Relaxed surfaces of SBa5Pd4 (P42/mmc)

Miller indices refer to the conventional cell with roughly a = 4.4 Å, c = 30.8 Å. A slab's termination, or an adsorbate's site, needn't be the most stable one. Unless it was free, the lattice is the bulk crystal's, which may come from another functional.

A (001) slab (10 Ba, 8 Pd and 2 S atoms), relaxed in PBEsol with the first 12 atoms held:
20
Lattice="4.4245 0 0 0 4.4245 0 0 0 43.3428" pbc="T T F"
Pd 2.212 0 13.461
Ba 0 2.212 14.249
Ba 2.212 0 16.872
Pd 0 2.212 17.66
Pd 2.212 2.212 19.37
Ba 0 0 20.122
S 0 0 23.221
Ba 2.212 2.212 23.221
Ba 0 0 26.32
Pd 2.212 2.212 27.072
Pd 0 2.212 28.782
Ba 2.212 0 29.57
S 0 0 7.932
Ba 2.212 2.212 8.053
Ba 0 0 11.001
Pd 2.212 2.212 11.743
Ba 0 2.212 32.194
Pd 2.212 0 33.014
Pd 2.212 2.212 34.61
Ba 0 0 35.521

A (001) slab (10 Ba, 8 Pd and 2 S atoms), relaxed in PBEsol:
20
Lattice="4.4245 0 0 0 4.4245 0 0 0 43.8184" pbc="T T F"
Ba 2.212 0 7.826
Pd 0 2.212 8.733
Pd 2.212 2.212 10.339
Ba 0 0 11.154
S 0 0 14.259
Ba 2.212 2.212 14.296
Ba 0 0 17.359
Pd 2.212 2.212 18.088
Pd 0 2.212 19.812
Ba 2.212 0 20.595
Ba 0 2.212 23.223
Pd 2.212 0 24.006
Pd 2.212 2.212 25.73
Ba 0 0 26.46
Ba 2.212 2.212 29.522
S 0 0 29.56
Ba 0 0 32.664
Pd 2.212 2.212 33.48
Pd 2.212 0 35.086
Ba 0 2.212 35.992
